Relaxed structures from a DFT study of interstitial Si in Si (Fd-3m)

They can include metastable forms, forms that only their symmetry keeps from distorting, and reference structures, such as a clean host or a free molecule. Many lattices were held, and may come from another functional. Learned potentials proposed many of the starting structures, and made any amorphous part.

A supercell with the defect (217 Si atoms, charge -1, net moment 1 μB), relaxed in HSE06:
217
Lattice="16.3327 0 0 0 0 16.3327 0 -16.3327 0" pbc="T T T"
Si 0.682 -15.651 0.681
Si 6.135 -15.654 0.691
Si 11.564 -15.649 0.682
Si 3.399 -12.934 0.682
Si 8.845 -12.929 0.677
Si 14.287 -12.926 0.682
Si 0.678 -10.198 0.691
Si 6.123 -10.21 0.678
Si 11.567 -10.207 0.677
Si 3.404 -7.488 0.677
Si 8.849 -7.484 0.678
Si 14.292 -7.496 0.691
Si 0.684 -4.769 0.682
Si 6.126 -4.765 0.677
Si 11.573 -4.76 0.683
Si 3.407 -2.046 0.682
Si 8.837 -2.04 0.691
Si 14.29 -2.043 0.681
Si 4.764 -14.294 2.04
Si 10.204 -14.288 2.042
Si 15.65 -14.289 2.039
Si 2.039 -11.569 2.04
Si 7.484 -11.569 2.04
Si 12.927 -11.566 2.042
Si 4.763 -8.849 2.04
Si 10.208 -8.845 2.04
Si 2.045 -6.129 2.043
Si 7.488 -6.125 2.04
Si 12.933 -6.125 2.041
Si 4.767 -3.406 2.042
Si 10.208 -3.4 2.041
Si 15.654 -3.405 2.039
Si 2.044 -0.683 2.039
Si 12.927 -0.679 2.039
Si 15.652 -8.847 2.051
Si 7.487 -0.681 2.051
Si 3.406 -15.656 3.401
Si 8.843 -15.65 3.403
Si 14.288 -15.649 3.4
Si 0.677 -12.927 3.401
Si 6.121 -12.932 3.4
Si 11.564 -12.925 3.403
Si 3.401 -10.212 3.4
Si 8.845 -10.207 3.401
Si 14.288 -10.203 3.401
Si 0.683 -7.49 3.403
Si 6.126 -7.487 3.401
Si 11.57 -7.482 3.4
Si 3.408 -4.769 3.403
Si 8.851 -4.763 3.4
Si 14.295 -4.768 3.402
Si 0.684 -2.045 3.4
Si 6.13 -2.045 3.401
Si 11.565 -2.038 3.402
Si 2.042 -14.291 4.755
Si 7.48 -14.29 4.76
Si 12.926 -14.287 4.76
Si 4.761 -11.572 4.762
Si 10.204 -11.565 4.766
Si 15.647 -11.56 4.756
Si 2.042 -8.853 4.761
Si 7.486 -8.847 4.765
Si 12.929 -8.841 4.76
Si 4.768 -6.129 4.766
Si 10.21 -6.122 4.763
Si 15.657 -6.133 4.758
Si 2.046 -3.407 4.76
Si 7.492 -3.404 4.76
Si 12.929 -3.404 4.755
Si 4.773 -0.685 4.756
Si 10.2 -0.676 4.758
Si 15.652 -0.681 4.754
Si 0.68 -15.652 6.109
Si 6.125 -15.654 6.123
Si 11.552 -15.644 6.111
Si 3.399 -12.933 6.123
Si 8.836 -12.927 6.12
Si 14.283 -12.913 6.11
Si 0.678 -10.208 6.123
Si 6.122 -10.211 6.123
Si 11.566 -10.197 6.12
Si 3.405 -7.497 6.12
Si 8.849 -7.483 6.123
Si 14.293 -7.485 6.123
Si 0.689 -4.781 6.111
Si 6.136 -4.766 6.12
Si 11.572 -4.761 6.124
Si 3.42 -2.05 6.11
Si 8.848 -2.04 6.123
Si 14.29 -2.043 6.108
Si 15.66 -14.266 7.448
Si 15.643 -3.428 7.447
Si 2.068 -0.672 7.447
Si 12.905 -0.69 7.448
Si 4.761 -14.295 7.485
Si 10.194 -14.281 7.48
Si 2.037 -11.572 7.485
Si 7.479 -11.568 7.489
Si 12.919 -11.556 7.481
Si 4.764 -8.853 7.489
Si 10.207 -8.84 7.489
Si 15.651 -8.847 7.486
Si 2.052 -6.139 7.48
Si 7.492 -6.126 7.489
Si 12.934 -6.122 7.485
Si 4.777 -3.414 7.481
Si 10.211 -3.398 7.485
Si 7.486 -0.681 7.487
Si 14.176 -15.538 8.726
Si 0.795 -2.156 8.725
Si 3.406 -15.666 8.844
Si 8.845 -15.649 8.847
Si 0.667 -12.927 8.844
Si 6.118 -12.933 8.85
Si 11.496 -12.859 8.831
Si 3.4 -10.215 8.85
Si 8.829 -10.19 8.846
Si 14.287 -10.206 8.847
Si 0.684 -7.488 8.847
Si 6.142 -7.503 8.846
Si 11.572 -7.479 8.85
Si 3.473 -4.835 8.832
Si 8.854 -4.761 8.85
Si 14.305 -4.767 8.844
Si 6.127 -2.046 8.847
Si 11.566 -2.029 8.844
Si 2.032 -14.301 10.18
Si 7.481 -14.293 10.211
Si 12.852 -14.215 10.158
Si 4.751 -11.581 10.216
Si 15.641 -11.57 10.212
Si 10.168 -11.53 10.215
Si 2.04 -8.852 10.211
Si 7.486 -8.846 10.214
Si 12.931 -8.843 10.211
Si 4.802 -6.164 10.215
Si 10.221 -6.111 10.216
Si 15.662 -6.125 10.212
Si 2.116 -3.48 10.158
Si 7.49 -3.402 10.211
Si 12.942 -3.391 10.18
Si 4.763 -0.691 10.212
Si 10.208 -0.67 10.212
Si 14.793 -16.151 10.842
Si 0.181 -1.538 10.84
Si 6.119 -15.656 11.572
Si 0.726 -15.608 11.634
Si 11.577 -15.634 11.552
Si 3.383 -12.95 11.576
Si 8.839 -12.926 11.571
Si 14.272 -12.94 11.551
Si 0.677 -10.215 11.572
Si 6.12 -10.213 11.571
Si 11.565 -10.201 11.572
Si 3.407 -7.494 11.572
Si 8.853 -7.48 11.571
Si 14.294 -7.481 11.571
Si 0.698 -4.756 11.553
Si 6.132 -4.768 11.572
Si 11.59 -4.743 11.575
Si 3.393 -2.061 11.552
Si 14.251 -2.084 11.631
Si 8.852 -2.038 11.571
Si 4.755 -14.303 12.94
Si 10.205 -14.292 12.926
Si 15.634 -14.271 12.948
Si 2.03 -11.578 12.94
Si 7.48 -11.57 12.934
Si 12.931 -11.567 12.925
Si 4.763 -8.852 12.934
Si 10.209 -8.842 12.934
Si 15.652 -8.848 12.932
Si 2.041 -6.128 12.926
Si 7.491 -6.124 12.934
Si 12.94 -6.118 12.94
Si 4.766 -3.402 12.925
Si 10.216 -3.392 12.94
Si 15.669 -3.424 12.949
Si 2.062 -0.699 12.949
Si 7.485 -0.681 12.932
Si 12.91 -0.664 12.948
Si 3.422 -15.662 14.326
Si 8.845 -15.65 14.293
Si 14.291 -15.653 14.302
Si 0.671 -12.911 14.326
Si 6.118 -12.933 14.291
Si 11.569 -12.931 14.286
Si 3.399 -10.215 14.29
Si 8.846 -10.208 14.29
Si 14.289 -10.208 14.293
Si 0.683 -7.488 14.293
Si 6.125 -7.487 14.29
Si 11.572 -7.48 14.291
Si 3.402 -4.764 14.286
Si 8.853 -4.761 14.291
Si 14.299 -4.784 14.325
Si 0.68 -2.042 14.302
Si 6.125 -2.044 14.293
Si 11.549 -2.033 14.324
Si 10.208 -11.57 15.648
Si 4.763 -6.124 15.649
Si 2.043 -14.29 15.657
Si 7.483 -14.292 15.652
Si 12.929 -14.291 15.653
Si 4.759 -11.574 15.653
Si 15.649 -11.551 15.672
Si 2.04 -8.85 15.652
Si 7.486 -8.847 15.652
Si 12.931 -8.845 15.652
Si 10.213 -6.12 15.654
Si 15.655 -6.144 15.672
Si 2.042 -3.404 15.654
Si 7.488 -3.402 15.652
Si 12.928 -3.404 15.656
Si 4.782 -0.684 15.673
Si 10.189 -0.678 15.671
Si 15.652 -0.68 15.662
